Relaxed surfaces of Te22Bi15 (Cm)

Miller indices refer to the conventional cell with roughly a = 53.5 Å, b = 4.4 Å, c = 29.1 Å, beta = 153.3°. A slab's termination, or an adsorbate's site, needn't be the most stable one. Unless it was free, the lattice is the bulk crystal's, which may come from another functional.

A (30-2) slab (30 Bi and 44 Te atoms), relaxed in r2SCAN+rVV10 with the first 30 atoms held:
74
Lattice="4.4264 0 0 0 48.6434 0 0 0 28.1576" pbc="T T F"
Te 2.213 37.574 11.398
Bi 0 39.706 11.384
Te 2.213 42.081 11.573
Bi 0 44.477 11.766
Te 2.213 46.591 11.757
Bi 2.213 17.333 11.934
Te 0 4.272 12.449
Bi 2.213 6.372 12.427
Te 0 8.797 12.643
Bi 2.213 11.182 12.831
Te 0 13.319 12.766
Bi 0 22.115 13.423
Te 2.213 19.968 13.609
Te 2.213 24.402 13.615
Bi 0 26.868 13.659
Te 2.213 28.963 13.75
Bi 2.213 37.483 14.407
Te 0 35.367 14.478
Te 0 39.874 14.637
Bi 2.213 42.27 14.827
Te 0 44.385 14.803
Te 2.213 2.074 15.517
Bi 0 4.19 15.502
Te 2.213 6.584 15.666
Bi 0 8.978 15.898
Te 2.213 11.098 15.871
Te 0 17.398 16.526
Bi 2.213 19.509 16.628
Te 0 21.869 16.722
Te 0 26.246 16.764
Te 2.213 24.887 7.332
Bi 0 27.084 7.45
Te 2.213 29.389 7.537
Bi 0 32.112 8.184
Te 0 39.953 8.443
Te 2.213 34.022 8.469
Bi 2.213 42.185 8.587
Te 0 44.408 8.586
Bi 2.213 47.086 8.861
Te 0 0.37 9.046
Te 2.213 6.563 9.47
Te 2.213 15.373 9.541
Bi 0 8.724 9.622
Te 2.213 10.98 9.57
Bi 0 13.358 9.841
Bi 2.213 24.462 10.288
Te 0 22.353 10.37
Te 0 18.495 10.469
Te 0 26.883 10.458
Bi 2.213 29.315 10.601
Te 0 31.37 11.043
Bi 2.213 24.235 16.881
Te 2.213 33.201 17.436
Te 2.213 29.407 17.567
Bi 0 35.327 17.588
Te 2.213 37.723 17.779
Bi 0 40.149 17.853
Te 2.213 42.228 17.867
Te 0 48.295 18.229
Bi 2.213 1.578 18.412
Te 0 4.263 18.68
Bi 2.213 6.473 18.663
Te 0 8.716 18.814
Bi 0 28.579 19.237
Te 2.213 14.954 19.289
Bi 0 16.88 19.428
Bi 0 21.848 19.713
Te 2.213 19.591 19.751
Te 2.213 24.069 19.866
Bi 2.213 33.005 20.389
Te 0 35.323 20.787
Bi 2.213 37.741 20.772
Te 0 39.833 20.912
Te 0 31.002 21.032

A (71-4) slab (45 Bi and 66 Te atoms), relaxed in r2SCAN+rVV10 with the first 58 atoms held:
111
Lattice="13.2656 0 0 1.1787 30.8736 0 0 0 29.2141" pbc="T T F"
Bi 3.237 6.44 11.933
Bi 3.168 2.091 11.988
Bi 3.902 24.25 12.028
Bi 4.108 28.621 12.013
Bi 3.138 11.203 12.085
Bi 3.494 15.517 12.066
Bi 3.706 19.89 12.052
Bi 12.023 0.07 12.546
Bi 12.276 4.458 12.55
Bi 12.458 8.868 12.552
Bi 12.577 17.863 12.61
Bi 12.811 22.229 12.597
Bi 13.028 26.59 12.578
Bi 12.412 13.553 12.67
Te 4.644 4.264 13.539
Te 5.71 30.723 13.548
Te 4.404 8.88 13.579
Te 4.851 13.213 13.589
Te 5.069 17.621 13.596
Te 5.27 21.997 13.583
Te 5.47 26.356 13.559
Te 0.74 2.192 14.168
Te 0.811 6.657 14.18
Te 0.774 11.235 14.237
Te 1.057 15.593 14.229
Te 1.238 19.94 14.195
Te 1.453 24.328 14.191
Te 1.661 28.7 14.176
Bi 7.341 9.368 14.437
Te 9.947 0.173 14.796
Te 10.192 4.525 14.777
Te 10.248 13.537 14.833
Te 10.488 17.925 14.834
Te 10.706 22.295 14.82
Te 10.909 26.664 14.803
Te 10.419 9.067 14.865
Te 7.099 6.672 15.419
Bi 2.499 4.247 15.706
Bi 2.755 13.324 15.839
Bi 2.967 17.697 15.825
Bi 3.163 22.057 15.802
Bi 3.37 26.428 15.786
Bi 3.608 30.772 15.761
Bi 2.399 9.01 15.858
Bi 11.538 2.265 16.323
Bi 11.719 6.675 16.325
Bi 12.463 28.75 16.319
Bi 11.674 11.36 16.443
Bi 11.838 15.67 16.384
Bi 12.072 20.036 16.371
Bi 12.29 24.397 16.352
Te 3.905 2.071 17.313
Te 4.731 24.163 17.333
Te 4.972 28.53 17.322
Te 3.666 6.687 17.352
Te 4.113 11.02 17.362
Te 4.331 15.427 17.37
Te 4.532 19.804 17.356
Te 11.048 0.176 7.389
Te 11.216 4.583 7.415
Te 12.024 26.657 7.431
Te 11.292 8.998 7.522
Te 11.431 13.419 7.5
Te 11.58 17.867 7.457
Te 11.803 22.257 7.46
Bi 12.465 2.308 8.759
Bi 12.6 6.756 8.837
Bi 13.251 24.39 8.85
Bi 13.464 28.785 8.814
Bi 12.71 11.182 8.904
Bi 12.806 15.617 8.863
Bi 13.029 19.998 8.862
Te 1.192 0.02 10.6
Te 1.485 4.419 10.561
Te 1.526 8.837 10.576
Te 1.952 22.119 10.61
Te 2.161 26.517 10.598
Te 1.52 13.404 10.652
Te 1.751 17.734 10.651
Te 10.64 2.377 11.096
Te 11.371 24.49 11.14
Te 11.582 28.871 11.108
Te 10.769 6.737 11.181
Te 10.937 15.722 11.17
Te 11.152 20.103 11.159
Te 10.924 11.215 11.25
Te 7.242 8.695 11.73
Te 13.764 17.74 17.819
Te 13.973 22.152 17.789
Te 14.192 26.546 17.783
Te 0.041 0.047 17.852
Te 13.434 4.57 17.887
Bi 6.318 7.75 18.011
Te 13.294 8.987 17.955
Te 13.669 13.345 18.009
Bi 1.887 1.853 19.441
Te 7.052 5.452 19.506
Bi 2.127 11.454 19.514
Bi 1.8 6.756 19.598
Bi 2.453 15.707 19.632
Bi 2.636 19.944 19.614
Bi 2.833 24.235 19.592
Bi 3.047 28.486 19.565
Te 4.076 8.557 20.786
Te 4.291 26.322 21.04
Te 4.367 30.7 21.009
Te 3.579 13.369 21.062
Te 3.91 17.739 21.075
Te 4.065 22.026 21.051
Te 2.96 4.458 21.181
Bi 5.267 6.119 21.719

A (71-4) slab (75 Bi and 110 Te atoms), relaxed in r2SCAN+rVV10 with the first 58 atoms held:
185
Lattice="13.2656 0 0 1.1787 30.8736 0 0 0 36.7609" pbc="T T F"
Bi 2.499 4.247 15.706
Bi 2.755 13.324 15.839
Bi 2.967 17.697 15.825
Bi 3.163 22.057 15.802
Bi 3.37 26.428 15.786
Bi 3.608 30.772 15.761
Bi 2.399 9.01 15.858
Bi 11.538 2.265 16.323
Bi 11.719 6.675 16.325
Bi 12.463 28.75 16.319
Bi 11.674 11.36 16.443
Bi 11.838 15.67 16.384
Bi 12.072 20.036 16.371
Bi 12.29 24.397 16.352
Te 3.905 2.071 17.313
Te 4.731 24.163 17.333
Te 4.972 28.53 17.322
Te 3.666 6.687 17.352
Te 4.113 11.02 17.362
Te 4.331 15.427 17.37
Te 4.532 19.804 17.356
Te 0.001 -0.001 17.941
Te 14.189 26.507 17.95
Te 13.338 4.464 17.953
Te 13.301 9.042 18.011
Te 13.584 13.4 18.002
Te 13.765 17.747 17.968
Te 13.98 22.135 17.964
Bi 6.602 7.175 18.211
Te 9.454 2.332 18.55
Te 9.68 6.874 18.638
Te 9.51 11.344 18.606
Te 9.75 15.732 18.608
Te 9.967 20.102 18.594
Te 10.17 24.471 18.576
Te 10.387 28.854 18.569
Te 6.361 4.479 19.193
Bi 1.76 2.054 19.479
Bi 2.87 28.579 19.534
Bi 1.661 6.817 19.632
Bi 2.017 11.131 19.613
Bi 2.229 15.504 19.599
Bi 2.425 19.864 19.575
Bi 2.631 24.235 19.56
Bi 10.799 0.072 20.097
Bi 10.981 4.482 20.099
Bi 11.334 17.843 20.144
Bi 11.551 22.204 20.125
Bi 11.724 26.557 20.093
Bi 10.935 9.167 20.216
Bi 11.1 13.477 20.157
Te 2.927 4.494 21.126
Te 3.374 8.827 21.136
Te 3.592 13.234 21.143
Te 3.793 17.611 21.13
Te 3.993 21.97 21.106
Te 4.233 26.337 21.095
Te 4.345 30.752 21.086
Te 10.689 0.173 7.411
Te 10.917 4.582 7.41
Te 11.137 13.417 7.44
Te 11.288 17.856 7.413
Te 11.47 22.25 7.431
Te 11.674 26.648 7.423
Te 11.054 8.979 7.453
Bi 12.209 2.303 8.691
Bi 12.429 6.727 8.737
Bi 12.598 15.592 8.732
Bi 12.789 19.993 8.735
Bi 12.99 24.388 8.734
Bi 13.201 28.784 8.721
Bi 12.493 11.168 8.754
Te 1.301 4.413 10.318
Te 2.215 30.867 10.343
Te 1.377 8.879 10.37
Te 1.432 13.361 10.4
Te 1.633 17.707 10.405
Te 1.819 22.089 10.378
Te 2.013 26.481 10.357
Te 10.538 2.386 11.141
Te 10.685 6.766 11.148
Te 10.877 15.691 11.147
Te 11.492 28.856 11.144
Te 10.756 11.196 11.162
Te 11.09 20.075 11.167
Te 11.292 24.472 11.163
Te 7.583 8.707 11.807
Bi 2.872 6.456 11.889
Bi 2.834 2.08 11.966
Bi 2.981 11.157 12.039
Bi 3.313 19.856 12.042
Bi 3.562 24.233 12.015
Bi 3.767 28.6 11.979
Bi 3.113 15.486 12.069
Bi 12.062 0.087 12.42
Bi 12.272 4.52 12.435
Bi 12.405 8.952 12.397
Bi 12.409 13.406 12.446
Bi 12.62 17.803 12.471
Bi 12.841 22.202 12.464
Bi 13.059 26.585 12.451
Te 4.456 4.267 13.435
Te 5.526 30.717 13.432
Te 5.079 21.969 13.514
Te 5.29 26.339 13.464
Te 4.324 8.838 13.584
Te 4.704 13.201 13.561
Te 4.88 17.591 13.55
Te 0.762 2.192 14.12
Te 0.856 6.644 14.133
Te 1.703 28.698 14.136
Te 0.86 11.218 14.153
Te 1.065 15.547 14.203
Te 1.26 19.931 14.173
Te 1.481 24.32 14.154
Bi 7.231 9.3 14.467
Te 10.206 4.528 14.82
Te 9.952 0.168 14.855
Te 10.388 9.063 14.898
Te 10.29 13.529 14.876
Te 10.509 17.911 14.88
Te 10.717 22.285 14.873
Te 10.908 26.661 14.865
Te 7.058 6.525 15.481
Te 12.989 15.56 21.796
Te 13.212 19.953 21.788
Te 13.421 24.328 21.796
Te 13.634 28.648 21.761
Te 12.52 2.31 21.85
Bi 5.942 5.167 21.944
Te 12.557 6.843 21.885
Te 12.801 11.219 21.852
Te 8.845 0.138 22.46
Te 9.018 4.761 22.546
Te 9.15 13.553 22.507
Te 9.401 17.945 22.46
Te 9.599 22.343 22.472
Te 9.791 26.684 22.469
Te 8.943 9.163 22.573
Te 5.872 2.532 23.057
Bi 2.094 30.624 23.238
Bi 1.255 9.014 23.397
Bi 1.697 17.69 23.434
Bi 1.888 22.043 23.42
Bi 2.106 26.364 23.371
Bi 0.847 4.634 23.476
Bi 1.48 13.342 23.461
Bi 11.176 20.013 23.948
Bi 11.296 24.292 23.919
Bi 11.291 28.732 23.93
Bi 10.342 6.99 24.048
Bi 10.599 11.482 23.977
Bi 10.984 15.747 23.976
Bi 10.438 2.25 24.068
Te 2.406 2.198 24.701
Te 3.648 24.131 24.743
Te 3.77 28.575 24.699
Te 2.735 6.694 24.789
Te 3.027 11.089 24.771
Te 3.224 15.445 24.781
Te 3.424 19.781 24.764
Te 12.076 0.15 25.607
Bi 4.793 3.677 25.59
Te 12.443 13.442 25.605
Te 12.637 17.8 25.585
Te 12.864 22.145 25.58
Te 13.169 26.544 25.642
Te 12.007 4.561 25.723
Te 12.364 9.024 25.736
Te 5.949 1.459 26.954
Bi 0.613 2.291 27.037
Bi 1.911 28.331 26.986
Bi 0.888 7.107 27.066
Bi 1.895 24.135 27.128
Bi 1.308 11.304 27.176
Bi 1.535 15.553 27.215
Bi 1.74 19.864 27.203
Te 2.811 4.228 28.241
Te 3.375 26.308 28.425
Te 2.514 8.999 28.516
Te 2.895 13.341 28.524
Te 3.083 17.64 28.525
Te 3.286 21.951 28.497
Te 1.925 0.05 28.625
Bi 4.124 1.838 29.183
